Relaxed structures: Fm-3m KCl(110) on I-42d AgAlTe2(110)

2 cells of KCl(110) on 1 of AgAlTe2(110), with [1-12] along [1-11]; the film is strained by +1.6% and −3.6% in the plane and −0.2% along its normal. The learned potential PET-MAD placed the film on the substrate, for up to three pairs of terminations. DFT then relaxed up to 6 Å on each side of the interface, with the rest of the substrate held and the rest of the film rigid, and the same atoms of each slab alone.

The interface (9 Ag, 9 Al, 18 Cl, 18 K and 18 Te atoms), relaxed in r2SCAN+rVV10:
72
Lattice="7.5008 0 0 -2.1458 7.1874 0 0 0 51.84" pbc="T T F"
Te 0.201 2.845 6.679
Te 2.62 6.291 7.326
Ag 7.16 0.499 7.947
Al 2.142 3.804 7.941
Ag -0.656 3.458 9.228
Te 3.977 2.705 9.416
Al 3.734 0.082 9.505
Te -0.849 6.293 9.652
Te 2.865 6.362 11.64
Al 0 0 11.731
Ag 2.677 3.594 11.731
Te 0.079 2.622 11.822
Te -0.994 6.216 13.881
Ag 3.75 0 13.972
Al -1.073 3.594 13.972
Te 3.938 2.768 14.062
Te 0.187 2.768 16.122
Ag 0 0 16.212
Al 2.677 3.594 16.212
Te 2.756 6.216 16.303
Te 3.829 2.622 18.362
Al 3.75 0 18.453
Ag -1.073 3.594 18.453
Te -0.886 6.362 18.544
Te 2.891 6.32 20.562
Ag 2.696 3.537 20.745
Al -2.141 7.184 20.685
Te 0.066 2.62 20.8
Te -0.934 6.211 22.797
Al 6.415 3.599 22.94
Ag 1.71 7.113 22.899
Te 3.944 2.725 23.103
Ag 7.314 0.027 24.903
Te 0.159 2.82 25.106
Al 2.631 3.782 25.091
Te 2.617 6.312 25.352
Cl 3.201 3.06 27.212
K 5.677 1.394 27.686
Cl -1.586 6.843 27.743
K 0.681 5.045 27.791
K 4.511 5.032 29.695
K 1.844 1.422 29.771
Cl -0.589 3.207 29.892
Cl 2.117 6.829 29.895
Cl 3.187 3.232 31.949
K 5.596 1.417 32.036
K 0.765 5.022 32.032
Cl -1.645 6.806 32
K 1.845 1.421 34.198
Cl -0.567 3.218 34.198
K 4.523 5.015 34.198
Cl 2.111 6.812 34.198
K 5.596 1.421 36.4
Cl 3.184 3.218 36.4
K 0.772 5.015 36.4
Cl -1.639 6.812 36.4
K 1.845 1.421 38.602
Cl -0.567 3.218 38.602
K 4.523 5.015 38.602
Cl 2.111 6.812 38.602
K 5.596 1.421 40.804
Cl 3.184 3.218 40.804
K 0.772 5.015 40.804
Cl -1.639 6.812 40.804
K 1.851 1.424 43.035
Cl -0.564 3.215 43.029
K 4.528 5.018 43.035
Cl 2.114 6.808 43.029
K 5.597 1.416 45.111
K 0.773 5.01 45.111
Cl 3.191 3.219 45.165
Cl -1.632 6.813 45.165

The strained slab of Fm-3m KCl(110) alone (18 Cl and 18 K atoms), relaxed in r2SCAN+rVV10:
36
Lattice="7.5008 0 0 -2.1458 7.1874 0 0 0 30.72" pbc="T T F"
Cl 3.201 3.22 6.595
Cl -1.622 6.815 6.593
K 5.596 1.407 6.67
K 0.78 5.001 6.675
K 1.86 1.42 8.722
K 4.539 5.016 8.718
Cl -0.56 3.206 8.765
Cl 2.117 6.798 8.768
K 5.602 1.411 10.986
Cl 3.194 3.214 10.957
K 0.782 5.002 10.981
Cl -1.629 6.806 10.962
K 1.851 1.414 13.159
Cl -0.561 3.211 13.159
K 4.528 5.008 13.159
Cl 2.117 6.804 13.159
K 5.601 1.414 15.361
Cl 3.19 3.211 15.361
K 0.778 5.008 15.361
Cl -1.634 6.804 15.361
K 1.851 1.414 17.564
Cl -0.561 3.211 17.564
K 4.528 5.008 17.564
Cl 2.117 6.804 17.564
K 5.601 1.414 19.766
Cl 3.19 3.211 19.766
K 0.778 5.008 19.766
Cl -1.634 6.804 19.766
K 1.856 1.417 21.997
Cl -0.558 3.207 21.991
K 4.534 5.01 21.997
Cl 2.12 6.801 21.991
K 5.602 1.409 24.073
Cl 3.197 3.212 24.127
K 0.779 5.002 24.073
Cl -1.626 6.806 24.127
